Relaxed structures from a DFT study of CH3C(CH2)NC adsorbed on Ni(111)

They can include metastable forms and reference structures, such as a clean host or a free molecule. Learned potentials proposed many of the starting structures, and made any amorphous part.

A slab (C4H5NNi64, net moment 38.1 μB), relaxed in rev-vdW-DF2 with the first 32 atoms held:
74
Lattice="9.8909 0 0 -4.9455 8.5658 0 0 0 25" pbc="T T F"
Ni 0 0 6
Ni 2.473 0 6
Ni 4.946 0 6
Ni 7.418 0 6
Ni -1.236 2.141 6
Ni 1.236 2.141 6
Ni 3.709 2.141 6
Ni 6.182 2.141 6
Ni -2.473 4.283 6
Ni 0 4.283 6
Ni 2.473 4.283 6
Ni 4.946 4.283 6
Ni -3.709 6.424 6
Ni -1.236 6.424 6
Ni 1.236 6.424 6
Ni 3.709 6.424 6
Ni 0 1.428 8.019
Ni 2.473 1.428 8.019
Ni 4.946 1.428 8.019
Ni 7.418 1.428 8.019
Ni -1.236 3.569 8.019
Ni 1.236 3.569 8.019
Ni 3.709 3.569 8.019
Ni 6.182 3.569 8.019
Ni -2.473 5.71 8.019
Ni 0 5.71 8.019
Ni 2.473 5.71 8.019
Ni 4.946 5.71 8.019
Ni -3.709 7.852 8.019
Ni -1.236 7.852 8.019
Ni 1.236 7.852 8.019
Ni 3.709 7.852 8.019
Ni 1.241 0.709 10.034
Ni 3.713 0.726 10.042
Ni 6.191 0.708 10.025
Ni 8.66 0.708 10.026
Ni 0.018 2.843 10.049
Ni 2.48 2.847 10.041
Ni 7.418 2.855 10.025
Ni -1.232 4.997 10.02
Ni 1.24 4.991 10.03
Ni 3.714 4.991 10.015
Ni 6.192 5 10.006
Ni 0.007 7.139 10.02
Ni 4.943 7.123 10.043
Ni -2.469 7.151 10.035
Ni 4.929 2.841 10.066
Ni 2.493 7.124 10.055
Ni 6.211 2.125 12.019
Ni 8.646 2.129 12.026
Ni -2.455 4.277 12.022
Ni -0.044 4.288 12.016
Ni 2.384 4.301 12.025
Ni 5.026 4.289 12.025
Ni -3.667 6.434 12.021
Ni -1.227 6.423 12.023
Ni 1.206 6.452 12.02
Ni -2.461 8.543 12.041
Ni 4.929 8.542 12.016
Ni 0.023 8.56 12.014
Ni 2.484 8.557 12.034
Ni 1.206 2.112 12.073
Ni 3.723 2.116 12.196
Ni 3.727 6.417 12.182
C 3.778 4.917 13.256
C 2.459 1.75 13.835
H 1.406 2.152 13.923
N 3.088 4.09 13.981
C 3.471 2.724 14.137
H 2.559 0.77 14.319
H 5.477 3.071 14.854
H 4.895 1.391 15.048
C 4.602 2.449 15.088
H 4.274 2.689 16.116

A slab (C4H5NNi64, net moment 38 μB), relaxed in rev-vdW-DF2 with the first 32 atoms held:
74
Lattice="9.8909 0 0 -4.9455 8.5658 0 0 0 25" pbc="T T F"
Ni 0 0 6
Ni 2.473 0 6
Ni 4.946 0 6
Ni 7.418 0 6
Ni -1.236 2.141 6
Ni 1.236 2.141 6
Ni 3.709 2.141 6
Ni 6.182 2.141 6
Ni -2.473 4.283 6
Ni 0 4.283 6
Ni 2.473 4.283 6
Ni 4.946 4.283 6
Ni -3.709 6.424 6
Ni -1.236 6.424 6
Ni 1.236 6.424 6
Ni 3.709 6.424 6
Ni 0 1.428 8.019
Ni 2.473 1.428 8.019
Ni 4.946 1.428 8.019
Ni 7.418 1.428 8.019
Ni -1.236 3.569 8.019
Ni 1.236 3.569 8.019
Ni 3.709 3.569 8.019
Ni 6.182 3.569 8.019
Ni -2.473 5.71 8.019
Ni 0 5.71 8.019
Ni 2.473 5.71 8.019
Ni 4.946 5.71 8.019
Ni -3.709 7.852 8.019
Ni -1.236 7.852 8.019
Ni 1.236 7.852 8.019
Ni 3.709 7.852 8.019
Ni 1.245 0.707 10.026
Ni 3.717 0.699 10.025
Ni 8.664 0.709 10.026
Ni 4.955 2.836 10.006
Ni 0.006 2.855 10.028
Ni 2.485 2.853 10.026
Ni 7.42 2.857 10.048
Ni -1.237 4.991 10.033
Ni 1.243 5.003 10.019
Ni 3.71 5.007 10.013
Ni 6.182 4.999 10.038
Ni 0.013 7.144 10.024
Ni 2.499 7.138 10.05
Ni 6.197 0.731 10.056
Ni -2.487 7.114 10.067
Ni 4.961 7.123 10.05
Ni 0.013 0.011 12.017
Ni 2.495 0.005 12.022
Ni 4.968 0.002 12.031
Ni 7.428 0.013 12.031
Ni -1.195 2.118 12.022
Ni 1.245 2.134 12.028
Ni 3.678 2.1 12.021
Ni 4.865 4.208 11.977
Ni 0.044 4.282 12.019
Ni 2.45 4.273 12.01
Ni -1.176 6.446 12.005
Ni 1.267 6.428 12.025
Ni -2.373 4.307 12.068
Ni 3.74 6.409 12.084
Ni 6.186 2.143 12.191
Ni -3.687 6.448 12.217
C 6.099 3.668 13.241
C 5.08 6.36 13.964
N 6.688 4.453 14.086
H 4.236 5.652 14.071
C 6.398 5.824 14.213
H 4.895 7.331 14.436
H -1.476 6.336 14.791
H -2.661 7.665 14.973
C -2.513 6.581 15.066
H -2.658 6.294 16.122

A slab (C4H5NNi64, net moment 38 μB), relaxed in rev-vdW-DF2 with the first 32 atoms held:
74
Lattice="9.8909 0 0 -4.9455 8.5658 0 0 0 25" pbc="T T F"
Ni 0 0 6
Ni 2.473 0 6
Ni 4.946 0 6
Ni 7.418 0 6
Ni -1.236 2.141 6
Ni 1.236 2.141 6
Ni 3.709 2.141 6
Ni 6.182 2.141 6
Ni -2.473 4.283 6
Ni 0 4.283 6
Ni 2.473 4.283 6
Ni 4.946 4.283 6
Ni -3.709 6.424 6
Ni -1.236 6.424 6
Ni 1.236 6.424 6
Ni 3.709 6.424 6
Ni 0 1.428 8.019
Ni 2.473 1.428 8.019
Ni 4.946 1.428 8.019
Ni 7.418 1.428 8.019
Ni -1.236 3.569 8.019
Ni 1.236 3.569 8.019
Ni 3.709 3.569 8.019
Ni 6.182 3.569 8.019
Ni -2.473 5.71 8.019
Ni 0 5.71 8.019
Ni 2.473 5.71 8.019
Ni 4.946 5.71 8.019
Ni -3.709 7.852 8.019
Ni -1.236 7.852 8.019
Ni 1.236 7.852 8.019
Ni 3.709 7.852 8.019
Ni 1.235 0.702 10.023
Ni 6.188 0.715 10.041
Ni 8.654 0.706 10.03
Ni 4.941 2.849 10.04
Ni 7.401 2.848 10.044
Ni 0 2.85 10.025
Ni -1.23 4.998 10.018
Ni 1.244 4.986 10.035
Ni 3.707 4.991 10.012
Ni 6.199 5.006 9.994
Ni -2.467 7.141 10.022
Ni 0.008 7.145 10.025
Ni 4.937 7.122 10.047
Ni 3.712 0.733 10.055
Ni 2.491 2.837 10.063
Ni 2.488 7.124 10.056
Ni 1.188 2.104 12.004
Ni 8.635 2.126 12.027
Ni -2.447 4.289 12.013
Ni -0.035 4.272 12.018
Ni 5.023 4.319 11.978
Ni -3.668 6.443 12.02
Ni -1.233 6.421 12.024
Ni 1.207 6.436 12.021
Ni -0.001 8.54 12.024
Ni 2.483 8.548 12.032
Ni 4.933 8.549 12.031
Ni -2.486 8.555 12.014
Ni 6.17 2.141 12.086
Ni 2.392 4.26 12.053
Ni 3.708 2.114 12.227
Ni 3.713 6.404 12.192
C 3.794 4.879 13.246
C 4.8 2.176 13.991
H 5.658 2.867 14.095
N 3.226 4.106 14.115
C 3.494 2.734 14.236
H 4.969 1.197 14.451
H 1.46 2.238 14.77
H 2.629 0.898 14.974
C 2.489 1.982 15.066
H 2.613 2.267 16.126

A slab (C4H5NNi64, net moment 38 μB), relaxed in rev-vdW-DF2 with the first 32 atoms held:
74
Lattice="9.8909 0 0 -4.9455 8.5658 0 0 0 25" pbc="T T F"
Ni 0 0 6
Ni 2.473 0 6
Ni 4.946 0 6
Ni 7.418 0 6
Ni -1.236 2.141 6
Ni 1.236 2.141 6
Ni 3.709 2.141 6
Ni 6.182 2.141 6
Ni -2.473 4.283 6
Ni 0 4.283 6
Ni 2.473 4.283 6
Ni 4.946 4.283 6
Ni -3.709 6.424 6
Ni -1.236 6.424 6
Ni 1.236 6.424 6
Ni 3.709 6.424 6
Ni 0 1.428 8.019
Ni 2.473 1.428 8.019
Ni 4.946 1.428 8.019
Ni 7.418 1.428 8.019
Ni -1.236 3.569 8.019
Ni 1.236 3.569 8.019
Ni 3.709 3.569 8.019
Ni 6.182 3.569 8.019
Ni -2.473 5.71 8.019
Ni 0 5.71 8.019
Ni 2.473 5.71 8.019
Ni 4.946 5.71 8.019
Ni -3.709 7.852 8.019
Ni -1.236 7.852 8.019
Ni 1.236 7.852 8.019
Ni 3.709 7.852 8.019
Ni 1.244 0.699 10.029
Ni 6.19 0.709 10.032
Ni 4.945 2.846 10.034
Ni 7.418 2.847 10.024
Ni -0.01 2.866 9.996
Ni 2.485 2.856 10.003
Ni -1.236 4.999 10.021
Ni 1.255 4.986 10.05
Ni 3.711 4.988 10.046
Ni 6.18 4.993 10.02
Ni -2.463 7.144 10.033
Ni 0.01 7.134 10.03
Ni 2.482 7.133 10.032
Ni 3.705 0.709 10.064
Ni 8.684 0.701 10.062
Ni 4.949 7.146 10.051
Ni 1.198 2.155 11.948
Ni 6.194 2.129 12.032
Ni 8.639 2.146 12.014
Ni -2.465 4.273 12.023
Ni -0.023 4.3 12.01
Ni 4.979 4.283 12.027
Ni -1.216 6.414 12.018
Ni 1.254 6.419 12.035
Ni 3.712 6.418 12.034
Ni 6.188 6.379 11.996
Ni 0.027 8.554 12.027
Ni 2.495 8.557 12.036
Ni 3.743 2.139 12.112
Ni -2.48 8.544 12.097
Ni 0.04 0.012 12.187
Ni 2.486 4.272 12.162
C 2.424 2.751 13.272
H -2.468 8.413 13.84
C 1.356 0.126 13.898
N 1.939 2.444 14.445
H -4.074 7.833 14.386
C 1.276 1.328 14.728
H -0.625 1.163 15.667
C 0.43 1.304 15.96
H 0.52 2.244 16.514
H 0.696 0.456 16.608

A slab (C4H5NNi64, net moment 38 μB), relaxed in rev-vdW-DF2 with the first 32 atoms held:
74
Lattice="9.8909 0 0 -4.9455 8.5658 0 0 0 25" pbc="T T F"
Ni 0 0 6
Ni 2.473 0 6
Ni 4.946 0 6
Ni 7.418 0 6
Ni -1.236 2.141 6
Ni 1.236 2.141 6
Ni 3.709 2.141 6
Ni 6.182 2.141 6
Ni -2.473 4.283 6
Ni 0 4.283 6
Ni 2.473 4.283 6
Ni 4.946 4.283 6
Ni -3.709 6.424 6
Ni -1.236 6.424 6
Ni 1.236 6.424 6
Ni 3.709 6.424 6
Ni 0 1.428 8.019
Ni 2.473 1.428 8.019
Ni 4.946 1.428 8.019
Ni 7.418 1.428 8.019
Ni -1.236 3.569 8.019
Ni 1.236 3.569 8.019
Ni 3.709 3.569 8.019
Ni 6.182 3.569 8.019
Ni -2.473 5.71 8.019
Ni 0 5.71 8.019
Ni 2.473 5.71 8.019
Ni 4.946 5.71 8.019
Ni -3.709 7.852 8.019
Ni -1.236 7.852 8.019
Ni 1.236 7.852 8.019
Ni 3.709 7.852 8.019
Ni 1.248 0.714 10.019
Ni 6.179 0.721 10.023
Ni 8.652 0.722 10.012
Ni 0.003 2.847 10.039
Ni 2.471 2.845 10.04
Ni 4.952 2.857 10.033
Ni -1.232 4.988 10.024
Ni 1.243 4.99 10.031
Ni 3.715 4.986 10.027
Ni -2.477 7.136 10.046
Ni 0.007 7.138 10.023
Ni 2.485 7.138 10.025
Ni 4.961 7.117 10.017
Ni 3.696 0.705 10.052
Ni 7.431 2.852 10.051
Ni 6.193 5.012 10.068
Ni 4.965 0.003 12.021
Ni 6.192 2.148 12.032
Ni 3.724 2.152 12.025
Ni -2.46 4.281 12.034
Ni 0.012 4.311 12.031
Ni 2.489 4.284 12.033
Ni 4.958 4.293 12.037
Ni -1.195 6.402 11.995
Ni 1.252 6.424 12.028
Ni 3.704 6.409 12.009
Ni 4.895 8.548 11.96
Ni 2.44 8.557 12.012
Ni 1.254 2.175 12.115
Ni -2.448 8.545 12.097
Ni -1.222 2.147 12.162
Ni -3.701 6.46 12.177
C 0.067 1.348 13.279
H -2.353 8.477 13.839
C -3.167 7.657 13.889
H -2.679 6.794 14.369
N 0.09 0.774 14.452
C -4.236 8.198 14.728
H 4.858 6.466 15.677
C 5.252 7.456 15.962
H 4.478 8.004 16.51
H -3.773 7.277 16.618
